Relaxed structures: P63/mmc Mg(0001) on Fddd TiSi2(001)

7 cells of Mg(0001) on 3 of TiSi2(001), with [1-540] along [010]; the film is strained by −0.5% and −1.0% in the plane and +0.5% along its normal. The learned potential PET-MAD placed the film on the substrate, for up to three pairs of terminations. DFT then relaxed up to 6 Å on each side of the interface, with the rest of the substrate held and the rest of the film rigid, and the same atoms of each slab alone.

The interface (Mg35Si36Ti18), relaxed in r2SCAN+rVV10:
89
Lattice="7.1139 4.1312 0 -7.1555 4.1312 0 0 0 38.4" pbc="T T F"
Si -2.375 1.488 7.518
Si 2.381 1.488 7.518
Si -0.024 2.642 7.52
Ti -2.403 4.13 7.496
Ti 2.353 4.13 7.496
Ti 7.11 4.13 7.496
Si -0.018 5.619 7.518
Si -2.423 6.773 7.52
Si 2.333 6.773 7.52
Si 0.021 1.376 9.627
Si -2.422 2.752 9.625
Si 2.334 2.752 9.625
Ti -4.778 4.131 9.599
Ti -0.022 4.131 9.599
Ti 4.735 4.131 9.599
Si -2.378 5.507 9.627
Si 2.378 5.507 9.627
Si -0.065 6.883 9.625
Ti -1.2 2.065 11.734
Ti 3.556 2.065 11.734
Si -3.562 3.47 11.731
Si 1.195 3.47 11.731
Si 5.951 3.47 11.731
Si -5.997 4.792 11.732
Si -1.241 4.792 11.732
Si 3.515 4.792 11.732
Ti 1.157 6.197 11.734
Ti -3.569 2.067 13.839
Ti 1.168 2.061 13.84
Ti -1.221 6.194 13.835
Si -5.938 3.458 13.851
Si -1.161 3.458 13.861
Si 3.569 3.472 13.871
Si -3.616 4.799 13.859
Si 1.153 4.785 13.864
Si 5.869 4.804 13.857
Ti -0.009 0.021 15.975
Si -2.361 1.419 16.025
Si 2.39 1.408 15.99
Si -0.045 2.707 16.014
Ti -2.397 4.1 16.001
Si 0.003 5.528 15.957
Si -2.443 6.83 15.978
Si 2.322 6.862 15.984
Ti 2.362 4.133 16.09
Si -0.057 6.854 18
Ti -4.787 4.147 18.085
Ti 4.673 4.071 18.087
Ti 0.058 4.162 18.079
Si -2.33 5.49 18.071
Si -0.123 1.387 18.212
Si 2.337 2.614 18.21
Si 2.369 5.691 18.203
Si -2.295 2.746 18.314
Mg 2.229 4.22 20.523
Mg -2.97 6.101 20.524
Mg 1.246 1.343 20.557
Mg -3.854 2.971 20.604
Mg 0.256 6.541 20.564
Mg -0.939 3.675 20.707
Mg 5.391 4.907 20.707
Mg -0.102 0.106 23.225
Mg 0.871 3.044 23.201
Mg 3.924 3.657 23.211
Mg -4.219 4.848 23.183
Mg -1.191 5.47 23.188
Mg 1.881 6.01 23.212
Mg -2.19 2.477 23.256
Mg 1.227 1.278 25.815
Mg -3.878 3.049 25.815
Mg -0.823 3.639 25.815
Mg 2.232 4.229 25.815
Mg 5.286 4.819 25.815
Mg -2.873 5.999 25.815
Mg 0.181 6.59 25.815
Mg -0.13 0.095 28.42
Mg -2.181 2.456 28.42
Mg 0.874 3.046 28.42
Mg 3.929 3.636 28.42
Mg -4.231 4.816 28.42
Mg -1.176 5.407 28.42
Mg 1.879 5.997 28.42
Mg 1.228 1.278 31.046
Mg -3.878 3.049 31.046
Mg -0.823 3.639 31.046
Mg 2.232 4.229 31.046
Mg 5.287 4.819 31.046
Mg -2.873 6 31.046
Mg 0.182 6.59 31.046

The strained slab of P63/mmc Mg(0001) alone (Mg35), relaxed in r2SCAN+rVV10:
35
Lattice="7.1139 4.1312 0 -7.1555 4.1312 0 0 0 24" pbc="T T F"
Mg 1.25 1.294 6.724
Mg -3.856 3.065 6.724
Mg -0.801 3.655 6.724
Mg 2.254 4.245 6.724
Mg 5.309 4.835 6.725
Mg -2.851 6.016 6.724
Mg 0.204 6.606 6.723
Mg -0.136 0.108 9.398
Mg -2.187 2.469 9.398
Mg 0.868 3.059 9.398
Mg 3.923 3.649 9.398
Mg -4.237 4.829 9.398
Mg -1.182 5.42 9.398
Mg 1.872 6.01 9.398
Mg 1.234 1.289 11.997
Mg -3.871 3.059 11.997
Mg -0.816 3.65 11.997
Mg 2.238 4.24 11.997
Mg 5.293 4.83 11.997
Mg -2.867 6.01 11.997
Mg 0.188 6.6 11.997
Mg -0.123 0.106 14.602
Mg -2.174 2.467 14.602
Mg 0.881 3.057 14.602
Mg 3.936 3.647 14.602
Mg -4.224 4.827 14.602
Mg -1.169 5.418 14.602
Mg 1.885 6.008 14.602
Mg 1.234 1.289 17.228
Mg -3.871 3.059 17.228
Mg -0.816 3.65 17.228
Mg 2.239 4.24 17.228
Mg 5.293 4.83 17.228
Mg -2.867 6.01 17.228
Mg 0.188 6.601 17.228
